Relaxed crystal structures

Mn2Ru (Pnma), relaxed in r2SCAN:
{"group": "Pnma", "cell": {"a": 5.253, "b": 4.084, "c": 7.728}, "sites": [["Ru", "4c", 0.3434, 0.25, 0.0974], ["Mn", "4c", 0.8409, 0.25, 0.073], ["Mn", "4c", 0.925, 0.25, 0.7437]]}
